Relaxed structures from a DFT study of W(CO)6 adsorbed on amorphous Si3N4 with 4.3 NH2 and 4.3 NH per nm²

They can include metastable forms and reference structures, such as a clean host or a free molecule. Learned potentials proposed many of the starting structures, and made any amorphous part.

A slab (C6H28N46O6Si31W), relaxed in r2SCAN+rVV10 with the first 39 atoms held:
118
Lattice="10.7284 0 0 0.5929 10.8538 0 0 0 30" pbc="T T F"
H 2.188 4.547 5
H 5.754 2.33 5.18
H 10.494 4.261 5.169
H 3.997 7.335 5.398
H 6.981 8.052 5.417
H 3.483 2.948 5.589
H 6.258 10.457 5.727
H 5.228 4.859 5.786
Si 1.007 4.577 5.898
H 1.956 8.568 6.009
H 10.335 1.802 6.179
N 3.734 6.919 6.282
Si 5.192 1.868 6.478
N 3.711 2.662 6.536
N 8.811 6.255 6.483
H 2.967 10.382 6.474
N 5.474 0.144 6.553
H 8.732 0.884 6.606
H 11.187 8.916 6.608
N 0.959 6.191 6.706
Si 7.428 7.49 6.714
N 8.138 0.096 6.828
Si 4.791 5.75 6.882
Si 2.231 7.385 6.867
N 10.335 8.554 7.019
N 1.193 3.546 7.276
Si 10.277 6.88 7.401
N 3.258 10.443 7.433
Si 10.619 2.415 7.501
N 6.178 6.616 7.522
Si 6.697 0.455 7.707
N 6.376 2.136 7.84
Si 2.889 3.427 7.774
Si 9.291 9.658 7.783
Si 8.696 4.95 7.914
N 7.897 8.588 7.904
N 9.094 3.269 7.985
N 3.942 4.813 8.137
N 2.371 7.853 8.543
Si 2.263 0.795 8.617
N 0.541 1.139 8.562
Si 3.484 9.261 8.63
Si 7.499 3.027 8.841
N 9.797 5.967 8.783
N 7.277 4.741 8.899
N 3.079 2.261 8.997
N 4.979 8.625 8.996
Si 6.637 8.92 9.037
Si 6.422 6.199 9.215
N 7.103 10.531 9.344
N 9.648 10.527 9.315
Si 3.924 5.089 9.825
N 3.428 10.56 9.81
Si 10.531 0.272 9.904
Si 1.966 7.062 10.1
N 7.028 7.593 10.103
N 5.012 6.281 10.248
N 2.3 5.338 10.285
Si 10.031 5.745 10.439
N 7.796 2.451 10.458
Si 8.428 10.344 10.508
Si 3.661 2.448 10.62
N 4.647 3.787 10.592
Si 4.703 7.942 10.612
N 0.962 9.676 10.604
N 10.512 4.111 10.795
N 11.109 7.047 10.754
N 3.034 7.992 11.132
N 4.742 1.266 11.241
N 10.505 1.353 11.281
Si 9.447 2.756 11.277
Si 4.376 10.704 11.271
Si 1.431 4.239 11.37
Si 10.637 8.571 11.414
N 8.962 8.863 11.365
Si 6.454 1.773 11.545
H 5.109 4 11.473
N 8.74 6.035 11.525
Si 7.921 7.515 11.54
N 2.232 2.71 11.58
N 5.25 9.269 11.598
Si 2.142 9.36 11.827
N 7.386 0.386 11.901
H 8.512 5.3 12.183
Si 1.306 1.406 12.277
N 2.937 10.812 12.321
H 5.825 9.131 12.421
H 7.859 10.671 12.727
N 6.21 2.905 12.809
N 9.052 3.218 12.911
N 0.862 8.796 12.869
N 1.302 4.847 13
N 7.041 7.641 13.041
H 0.917 5.784 13.055
H 7.02 3.382 13.182
H 6.386 6.886 13.219
H 9.843 3.705 13.323
H 8.819 2.438 13.515
H 5.51 2.685 13.501
H 2.181 4.844 13.505
H 0.967 8.106 13.598
H 7.659 7.708 13.841
N 1.015 1.806 13.913
O 3.9 6.691 13.924
H 0.849 2.78 14.124
O 5.018 0.214 14.335
H 0.442 1.194 14.474
C 3.998 7.518 14.71
C 5.082 10.278 14.969
O 1.331 10.109 15.884
C 2.383 9.676 15.967
W 4.262 8.874 16.218
C 6.128 8.087 16.453
O 7.18 7.643 16.552
C 3.491 7.505 17.528
C 4.596 10.141 17.792
O 3.065 6.744 18.267
O 4.794 10.835 18.678

A slab (C6H28N46O6Si31W), relaxed in r2SCAN+rVV10 with the first 39 atoms held:
118
Lattice="10.7284 0 0 0.5929 10.8538 0 0 0 30" pbc="T T F"
H 2.188 4.547 5
H 5.754 2.33 5.18
H 10.494 4.261 5.169
H 3.997 7.335 5.398
H 6.981 8.052 5.417
H 3.483 2.948 5.589
H 6.258 10.457 5.727
H 5.228 4.859 5.786
Si 1.007 4.577 5.898
H 1.956 8.568 6.009
H 10.335 1.802 6.179
N 3.734 6.919 6.282
Si 5.192 1.868 6.478
N 3.711 2.662 6.536
N 8.811 6.255 6.483
H 2.967 10.382 6.474
N 5.474 0.144 6.553
H 8.732 0.884 6.606
H 11.187 8.916 6.608
N 0.959 6.191 6.706
Si 7.428 7.49 6.714
N 8.138 0.096 6.828
Si 4.791 5.75 6.882
Si 2.231 7.385 6.867
N 10.335 8.554 7.019
N 1.193 3.546 7.276
Si 10.277 6.88 7.401
N 3.258 10.443 7.433
Si 10.619 2.415 7.501
N 6.178 6.616 7.522
Si 6.697 0.455 7.707
N 6.376 2.136 7.84
Si 2.889 3.427 7.774
Si 9.291 9.658 7.783
Si 8.696 4.95 7.914
N 7.897 8.588 7.904
N 9.094 3.269 7.985
N 3.942 4.813 8.137
N 2.371 7.853 8.543
Si 2.262 0.794 8.617
N 0.54 1.141 8.563
Si 3.485 9.261 8.63
Si 7.496 3.03 8.837
N 9.801 5.954 8.784
N 7.273 4.741 8.891
N 3.079 2.259 8.993
N 4.98 8.626 8.999
Si 6.638 8.92 9.037
Si 6.424 6.2 9.217
N 7.101 10.532 9.344
N 9.644 10.526 9.313
Si 3.921 5.094 9.824
N 3.425 10.558 9.811
Si 10.522 0.275 9.898
Si 1.962 7.07 10.094
N 7.027 7.598 10.106
N 5.014 6.281 10.249
N 2.3 5.35 10.285
Si 10.04 5.746 10.448
N 7.787 2.459 10.457
Si 8.425 10.345 10.51
Si 3.652 2.445 10.617
N 4.631 3.788 10.595
Si 4.706 7.942 10.615
N 0.963 9.696 10.617
N 11.101 7.07 10.717
N 10.526 4.112 10.831
N 3.034 7.993 11.134
N 4.738 1.266 11.239
N 10.473 1.357 11.274
Si 9.431 2.777 11.279
Si 4.373 10.704 11.27
Si 1.456 4.264 11.395
Si 10.64 8.574 11.409
N 8.963 8.872 11.367
Si 6.445 1.779 11.539
H 5.093 4.002 11.476
N 8.722 6.026 11.503
Si 7.929 7.517 11.539
N 2.219 2.691 11.57
N 5.243 9.269 11.608
Si 2.139 9.358 11.837
N 7.377 0.392 11.9
Si 1.266 1.401 12.223
H 8.619 5.353 12.254
N 2.934 10.825 12.326
H 5.843 9.137 12.415
H 7.846 10.674 12.724
N 6.193 2.909 12.802
N 9.009 3.206 12.914
N 1.459 5.04 12.941
N 0.868 8.763 12.869
H 2.152 5.768 13.049
N 7.068 7.66 13.051
H 6.965 3.458 13.153
H 6.437 6.896 13.262
H 8.615 2.434 13.44
H 9.845 3.497 13.41
H 5.473 2.721 13.481
H 0.98 7.979 13.499
H 1.48 4.42 13.739
N 0.798 1.861 13.827
H 7.701 7.768 13.836
O 4.023 6.79 13.958
H 10.765 1.31 14.205
O 4.911 0.347 14.385
H 1.569 1.8 14.482
C 4.045 7.618 14.747
C 4.98 10.405 15.017
O 1.208 10.116 15.819
C 2.265 9.703 15.93
W 4.17 8.991 16.257
C 6.069 8.324 16.593
O 7.141 7.956 16.754
C 3.42 7.582 17.538
C 4.349 10.292 17.827
O 3.01 6.793 18.256
O 3.86 0.158 18.709

A slab (C6H28N46O6Si31W), relaxed in r2SCAN+rVV10 with the first 39 atoms held:
118
Lattice="10.7284 0 0 0.5929 10.8538 0 0 0 30" pbc="T T F"
H 2.188 4.547 5
H 5.754 2.33 5.18
H 10.494 4.261 5.169
H 3.997 7.335 5.398
H 6.981 8.052 5.417
H 3.483 2.948 5.589
H 6.258 10.457 5.727
H 5.228 4.859 5.786
Si 1.007 4.577 5.898
H 1.956 8.568 6.009
H 10.335 1.802 6.179
N 3.734 6.919 6.282
Si 5.192 1.868 6.478
N 3.711 2.662 6.536
N 8.811 6.255 6.483
H 2.967 10.382 6.474
N 5.474 0.144 6.553
H 8.732 0.884 6.606
H 11.187 8.916 6.608
N 0.959 6.191 6.706
Si 7.428 7.49 6.714
N 8.138 0.096 6.828
Si 4.791 5.75 6.882
Si 2.231 7.385 6.867
N 10.335 8.554 7.019
N 1.193 3.546 7.276
Si 10.277 6.88 7.401
N 3.258 10.443 7.433
Si 10.619 2.415 7.501
N 6.178 6.616 7.522
Si 6.697 0.455 7.707
N 6.376 2.136 7.84
Si 2.889 3.427 7.774
Si 9.291 9.658 7.783
Si 8.696 4.95 7.914
N 7.897 8.588 7.904
N 9.094 3.269 7.985
N 3.942 4.813 8.137
N 2.371 7.853 8.543
Si 2.262 0.794 8.617
N 0.54 1.141 8.563
Si 3.485 9.261 8.63
Si 7.496 3.03 8.837
N 9.801 5.955 8.784
N 7.273 4.741 8.89
N 3.079 2.259 8.993
N 4.98 8.626 8.999
Si 6.638 8.92 9.037
Si 6.425 6.2 9.217
N 7.102 10.532 9.345
N 9.646 10.525 9.313
Si 3.921 5.093 9.824
N 3.426 10.559 9.812
Si 10.523 0.274 9.898
Si 1.962 7.071 10.095
N 7.027 7.598 10.106
N 5.014 6.28 10.249
N 2.3 5.35 10.286
Si 10.041 5.745 10.447
N 7.787 2.459 10.457
Si 8.426 10.345 10.509
Si 3.653 2.445 10.618
N 4.633 3.788 10.595
Si 4.706 7.941 10.615
N 0.965 9.695 10.618
N 11.102 7.069 10.719
N 10.527 4.111 10.827
N 3.034 7.993 11.134
N 4.739 1.266 11.242
N 10.474 1.357 11.274
Si 9.431 2.776 11.277
Si 4.375 10.704 11.271
Si 1.455 4.263 11.393
Si 10.641 8.574 11.41
N 8.964 8.871 11.367
Si 6.447 1.779 11.54
H 5.094 4.003 11.476
N 8.721 6.023 11.501
Si 7.931 7.516 11.537
N 2.22 2.692 11.57
N 5.243 9.268 11.609
Si 2.141 9.359 11.839
N 7.38 0.391 11.899
Si 1.267 1.4 12.224
H 8.62 5.352 12.253
N 2.937 10.825 12.328
H 5.85 9.137 12.41
H 7.849 10.676 12.724
N 6.194 2.906 12.805
N 9.01 3.207 12.912
N 1.45 5.038 12.94
N 0.868 8.765 12.871
H 2.132 5.775 13.045
N 7.074 7.657 13.051
H 6.965 3.453 13.16
H 6.454 6.883 13.264
H 8.619 2.433 13.44
H 9.846 3.501 13.408
H 5.469 2.72 13.479
H 0.98 7.985 13.507
H 1.484 4.416 13.737
N 0.798 1.861 13.826
H 7.711 7.768 13.832
O 4.034 6.726 13.904
H 10.764 1.31 14.202
O 5.089 0.2 14.379
H 1.567 1.793 14.483
C 4.09 7.538 14.709
C 5.155 10.265 15.018
O 1.41 10.184 15.846
C 2.439 9.704 15.948
W 4.298 8.869 16.245
C 6.154 8.073 16.542
O 7.2 7.629 16.679
C 3.463 7.483 17.501
C 4.589 10.112 17.846
O 2.997 6.709 18.2
O 4.762 10.794 18.747

A slab (C6H28N46O6Si31W), relaxed in r2SCAN+rVV10 with the first 39 atoms held:
118
Lattice="10.7284 0 0 0.5929 10.8538 0 0 0 30" pbc="T T F"
H 2.188 4.547 5
H 5.754 2.33 5.18
H 10.494 4.261 5.169
H 3.997 7.335 5.398
H 6.981 8.052 5.417
H 3.483 2.948 5.589
H 6.258 10.457 5.727
H 5.228 4.859 5.786
Si 1.007 4.577 5.898
H 1.956 8.568 6.009
H 10.335 1.802 6.179
N 3.734 6.919 6.282
Si 5.192 1.868 6.478
N 3.711 2.662 6.536
N 8.811 6.255 6.483
H 2.967 10.382 6.474
N 5.474 0.144 6.553
H 8.732 0.884 6.606
H 11.187 8.916 6.608
N 0.959 6.191 6.706
Si 7.428 7.49 6.714
N 8.138 0.096 6.828
Si 4.791 5.75 6.882
Si 2.231 7.385 6.867
N 10.335 8.554 7.019
N 1.193 3.546 7.276
Si 10.277 6.88 7.401
N 3.258 10.443 7.433
Si 10.619 2.415 7.501
N 6.178 6.616 7.522
Si 6.697 0.455 7.707
N 6.376 2.136 7.84
Si 2.889 3.427 7.774
Si 9.291 9.658 7.783
Si 8.696 4.95 7.914
N 7.897 8.588 7.904
N 9.094 3.269 7.985
N 3.942 4.813 8.137
N 2.371 7.853 8.543
Si 2.261 0.795 8.617
N 0.538 1.137 8.561
Si 3.483 9.261 8.63
Si 7.495 3.03 8.837
N 9.803 5.96 8.787
N 7.273 4.742 8.89
N 3.077 2.262 8.999
N 4.978 8.624 8.996
Si 6.636 8.919 9.036
Si 6.422 6.2 9.215
N 7.101 10.531 9.343
N 9.645 10.513 9.314
Si 3.914 5.099 9.821
N 3.424 10.56 9.81
Si 10.521 0.267 9.898
Si 1.963 7.07 10.099
N 7.03 7.593 10.1
N 5.012 6.281 10.249
N 2.29 5.347 10.264
Si 10.043 5.743 10.45
N 7.784 2.464 10.455
Si 8.423 10.332 10.509
Si 3.648 2.446 10.626
N 4.628 3.793 10.602
Si 4.702 7.944 10.614
N 0.963 9.685 10.618
N 10.533 4.113 10.831
N 11.11 7.058 10.758
N 3.034 7.997 11.135
N 4.739 1.269 11.243
N 10.472 1.356 11.266
Si 9.43 2.777 11.272
Si 4.375 10.706 11.265
Si 1.47 4.262 11.398
Si 10.636 8.575 11.426
N 8.958 8.859 11.377
Si 6.449 1.772 11.542
H 5.064 4.047 11.479
N 8.732 6.025 11.514
Si 7.919 7.505 11.539
N 2.217 2.689 11.583
N 5.257 9.278 11.59
Si 2.145 9.364 11.842
N 7.38 0.384 11.887
Si 1.259 1.396 12.227
H 8.582 5.313 12.222
N 2.943 10.83 12.325
H 5.831 9.143 12.414
H 7.938 10.709 12.744
N 6.212 2.812 12.879
N 8.992 3.225 12.896
N 0.86 8.808 12.88
N 1.635 4.982 12.95
N 7.017 7.621 13.029
H 6.872 3.527 13.141
H 1.361 5.946 13.065
H 6.324 6.896 13.183
H 5.31 2.884 13.318
H 8.512 2.497 13.414
H 9.839 3.437 13.415
H 0.968 8.137 13.626
N 0.73 1.82 13.819
H 1.396 4.423 13.757
H 7.618 7.659 13.843
H 10.667 1.274 14.136
O 3.772 8.125 14.332
H 1.456 1.767 14.52
O 3.773 1.963 14.736
C 4.276 8.894 15.007
O 7.997 10.109 14.977
C 4.045 0.992 15.276
C 6.954 10.123 15.451
W 5.126 10.185 16.364
C 3.304 10.297 17.294
C 5.636 8.56 17.502
C 5.325 0.553 17.799
O 2.285 10.37 17.806
O 5.926 7.656 18.137
O 5.761 1.231 18.61

A slab (C6H28N46O6Si31W), relaxed in r2SCAN+rVV10 with the first 39 atoms held:
118
Lattice="10.7284 0 0 0.5929 10.8538 0 0 0 30" pbc="T T F"
H 2.188 4.547 5
H 5.754 2.33 5.18
H 10.494 4.261 5.169
H 3.997 7.335 5.398
H 6.981 8.052 5.417
H 3.483 2.948 5.589
H 6.258 10.457 5.727
H 5.228 4.859 5.786
Si 1.007 4.577 5.898
H 1.956 8.568 6.009
H 10.335 1.802 6.179
N 3.734 6.919 6.282
Si 5.192 1.868 6.478
N 3.711 2.662 6.536
N 8.811 6.255 6.483
H 2.967 10.382 6.474
N 5.474 0.144 6.553
H 8.732 0.884 6.606
H 11.187 8.916 6.608
N 0.959 6.191 6.706
Si 7.428 7.49 6.714
N 8.138 0.096 6.828
Si 4.791 5.75 6.882
Si 2.231 7.385 6.867
N 10.335 8.554 7.019
N 1.193 3.546 7.276
Si 10.277 6.88 7.401
N 3.258 10.443 7.433
Si 10.619 2.415 7.501
N 6.178 6.616 7.522
Si 6.697 0.455 7.707
N 6.376 2.136 7.84
Si 2.889 3.427 7.774
Si 9.291 9.658 7.783
Si 8.696 4.95 7.914
N 7.897 8.588 7.904
N 9.094 3.269 7.985
N 3.942 4.813 8.137
N 2.371 7.853 8.543
Si 2.242 0.796 8.617
N 0.525 1.114 8.584
Si 3.478 9.262 8.625
Si 7.501 3.029 8.837
N 9.793 5.979 8.787
N 7.27 4.739 8.882
N 3.063 2.262 9.003
N 4.982 8.66 8.98
Si 6.641 8.923 9.026
Si 6.404 6.185 9.206
N 7.125 10.537 9.325
N 9.71 10.456 9.348
Si 3.899 5.1 9.823
N 3.365 10.544 9.819
Si 10.546 0.256 9.997
Si 1.972 7.083 10.112
N 6.965 7.588 10.097
N 4.988 6.287 10.219
N 2.285 5.363 10.295
Si 10.024 5.759 10.442
N 7.816 2.467 10.451
Si 8.419 10.345 10.497
Si 3.654 2.473 10.626
N 4.635 3.811 10.59
Si 4.75 7.95 10.591
N 10.523 4.146 10.811
N 11.109 7.081 10.759
N 0.88 9.704 11.022
N 3.062 8.018 11.102
N 4.78 1.293 11.183
Si 4.419 10.742 11.226
N 10.53 1.414 11.277
Si 9.462 2.796 11.283
N 8.851 8.851 11.289
Si 1.436 4.275 11.42
Si 6.482 1.796 11.536
H 5.1 4.026 11.469
N 8.689 6.028 11.479
Si 7.846 7.497 11.545
Si 10.489 8.506 11.467
N 2.243 2.742 11.613
N 5.272 9.301 11.567
N 7.408 0.403 11.887
Si 2.302 9.379 11.917
N 2.449 0.047 12.306
Si 1.313 1.415 12.285
H 8.62 5.391 12.265
H 5.736 9.133 12.454
H 7.928 10.717 12.738
N 6.218 2.912 12.804
N 9.078 3.219 12.917
N 1.295 4.877 13.029
N 6.998 7.604 13.043
O 10.511 8.219 13.136
H 7.012 3.406 13.189
H 0.907 5.8 13.178
H 9.8 3.781 13.359
H 6.54 6.771 13.39
H 8.791 2.473 13.538
H 5.498 2.714 13.483
N 1.891 8.778 13.549
H 2.071 4.73 13.659
H 7.537 8.015 13.795
N 0.827 1.486 13.911
C 0.736 8.35 14.047
H 0.189 2.183 14.255
H 2.605 8.927 14.25
H 1.51 1.238 14.611
O 9.125 5.538 15.165
O 8.504 9.779 15.337
C 9.804 6.391 15.539
C 9.386 9.143 15.722
O 2.755 5.999 16.052
W 10.964 7.941 16.142
C 1.848 6.7 16.157
C 1.379 9.552 16.647
O 2.03 10.471 16.876
C 10.465 7.628 18.086
O 10.181 7.457 19.186

A slab (H28N46Si31), relaxed in r2SCAN+rVV10 with the first 39 atoms held:
105
Lattice="10.7284 0 0 0.5929 10.8538 0 0 0 26" pbc="T T F"
H 2.188 4.547 5
H 5.754 2.33 5.18
H 10.494 4.261 5.169
H 3.997 7.335 5.398
H 6.981 8.052 5.417
H 3.483 2.948 5.589
H 6.258 10.457 5.727
H 5.228 4.859 5.786
Si 1.007 4.577 5.898
H 1.956 8.568 6.009
H 10.335 1.802 6.179
N 3.734 6.919 6.282
Si 5.192 1.868 6.478
N 3.711 2.662 6.536
N 8.811 6.255 6.483
H 2.967 10.382 6.474
N 5.474 0.144 6.553
H 8.732 0.884 6.606
H 11.187 8.916 6.608
N 0.959 6.191 6.706
Si 7.428 7.49 6.714
N 8.138 0.096 6.828
Si 4.791 5.75 6.882
Si 2.231 7.385 6.867
N 10.335 8.554 7.019
N 1.193 3.546 7.276
Si 10.277 6.88 7.401
N 3.258 10.443 7.433
Si 10.619 2.415 7.501
N 6.178 6.616 7.522
Si 6.697 0.455 7.707
N 6.376 2.136 7.84
Si 2.889 3.427 7.774
Si 9.291 9.658 7.783
Si 8.696 4.95 7.914
N 7.897 8.588 7.904
N 9.094 3.269 7.985
N 3.942 4.813 8.137
N 2.371 7.853 8.543
Si 2.262 0.795 8.617
N 0.54 1.138 8.561
Si 3.485 9.262 8.629
Si 7.499 3.027 8.84
N 9.797 5.968 8.783
N 7.277 4.74 8.897
N 3.079 2.261 8.997
N 4.979 8.626 8.998
Si 6.638 8.918 9.039
Si 6.423 6.199 9.215
N 7.103 10.531 9.344
N 9.649 10.523 9.317
Si 3.923 5.091 9.825
N 3.427 10.559 9.808
Si 10.532 0.269 9.905
Si 1.964 7.064 10.103
N 7.034 7.589 10.097
N 5.012 6.283 10.248
N 2.299 5.339 10.284
Si 10.029 5.745 10.439
N 7.795 2.452 10.458
Si 8.427 10.34 10.509
Si 3.657 2.45 10.622
N 4.644 3.788 10.594
Si 4.701 7.944 10.613
N 0.962 9.673 10.607
N 10.511 4.111 10.791
N 11.107 7.046 10.76
N 3.034 7.986 11.144
N 4.74 1.268 11.246
N 10.506 1.354 11.278
Si 9.448 2.756 11.274
Si 4.374 10.704 11.267
Si 1.429 4.24 11.369
Si 10.635 8.572 11.42
N 8.957 8.861 11.372
Si 6.455 1.771 11.543
H 5.112 4.004 11.47
N 8.735 6.031 11.521
Si 7.915 7.512 11.542
N 2.227 2.711 11.578
N 5.263 9.276 11.584
Si 2.14 9.36 11.834
N 7.39 0.387 11.901
H 8.512 5.3 12.185
Si 1.307 1.402 12.276
N 2.939 10.813 12.317
H 5.749 9.115 12.46
H 7.859 10.667 12.722
N 6.211 2.889 12.82
N 9.059 3.212 12.912
N 0.857 8.804 12.874
N 1.299 4.845 12.999
N 7.026 7.628 13.033
H 0.961 5.799 13.062
H 7.02 3.356 13.208
H 6.387 6.868 13.237
H 9.839 3.729 13.31
H 8.864 2.424 13.52
H 5.481 2.696 13.488
H 2.153 4.771 13.54
H 0.969 8.127 13.615
H 7.614 7.773 13.844
N 1.023 1.764 13.92
H 0.729 2.691 14.184
H 0.631 1.05 14.514

A slab (H28N46Si31), relaxed in r2SCAN+rVV10 with the first 39 atoms held:
105
Lattice="10.7284 0 0 0.5929 10.8538 0 0 0 26" pbc="T T F"
H 2.188 4.547 5
H 5.754 2.33 5.18
H 10.494 4.261 5.169
H 3.997 7.335 5.398
H 6.981 8.052 5.417
H 3.483 2.948 5.589
H 6.258 10.457 5.727
H 5.228 4.859 5.786
Si 1.007 4.577 5.898
H 1.956 8.568 6.009
H 10.335 1.802 6.179
N 3.734 6.919 6.282
Si 5.192 1.868 6.478
N 3.711 2.662 6.536
N 8.811 6.255 6.483
H 2.967 10.382 6.474
N 5.474 0.144 6.553
H 8.732 0.884 6.606
H 11.187 8.916 6.608
N 0.959 6.191 6.706
Si 7.428 7.49 6.714
N 8.138 0.096 6.828
Si 4.791 5.75 6.882
Si 2.231 7.385 6.867
N 10.335 8.554 7.019
N 1.193 3.546 7.276
Si 10.277 6.88 7.401
N 3.258 10.443 7.433
Si 10.619 2.415 7.501
N 6.178 6.616 7.522
Si 6.697 0.455 7.707
N 6.376 2.136 7.84
Si 2.889 3.427 7.774
Si 9.291 9.658 7.783
Si 8.696 4.95 7.914
N 7.897 8.588 7.904
N 9.094 3.269 7.985
N 3.942 4.813 8.137
N 2.371 7.853 8.543
Si 2.262 0.796 8.616
N 0.54 1.135 8.557
Si 3.484 9.262 8.63
Si 7.498 3.028 8.839
N 9.795 5.968 8.782
N 7.276 4.741 8.896
N 3.079 2.261 8.997
N 4.979 8.627 8.999
Si 6.638 8.919 9.039
Si 6.423 6.199 9.214
N 7.104 10.531 9.345
N 9.649 10.518 9.316
Si 3.922 5.09 9.826
N 3.424 10.561 9.811
Si 10.532 0.266 9.9
Si 1.964 7.063 10.103
N 7.032 7.59 10.099
N 5.012 6.282 10.248
N 2.298 5.337 10.284
Si 10.029 5.746 10.438
N 7.793 2.456 10.457
Si 8.428 10.336 10.509
Si 3.653 2.448 10.624
N 4.639 3.788 10.6
Si 4.702 7.944 10.613
N 0.964 9.675 10.614
N 10.509 4.113 10.788
N 11.107 7.047 10.756
N 3.036 7.986 11.144
N 4.739 1.269 11.25
N 10.5 1.358 11.263
Si 9.446 2.758 11.271
Si 4.374 10.705 11.269
Si 1.427 4.236 11.367
Si 10.637 8.57 11.424
N 8.959 8.859 11.374
Si 6.457 1.772 11.544
H 5.111 4.004 11.475
N 8.734 6.03 11.52
Si 7.915 7.512 11.543
N 2.217 2.701 11.577
N 5.26 9.277 11.587
Si 2.142 9.357 11.842
N 7.389 0.385 11.897
H 8.512 5.304 12.188
Si 1.279 1.387 12.266
N 2.941 10.816 12.328
H 5.763 9.12 12.453
H 7.9 10.685 12.737
N 6.228 2.893 12.821
N 9.086 3.185 12.922
N 0.861 8.79 12.873
N 1.301 4.841 12.998
N 7.025 7.626 13.033
H 0.959 5.794 13.06
H 7.062 3.317 13.212
H 6.391 6.863 13.238
H 9.848 3.744 13.297
H 8.976 2.378 13.527
H 5.517 2.684 13.505
H 2.16 4.777 13.53
H 0.965 8.126 13.625
H 7.612 7.777 13.844
N 0.855 1.653 13.908
H 0.744 2.61 14.213
H 1.44 1.146 14.554
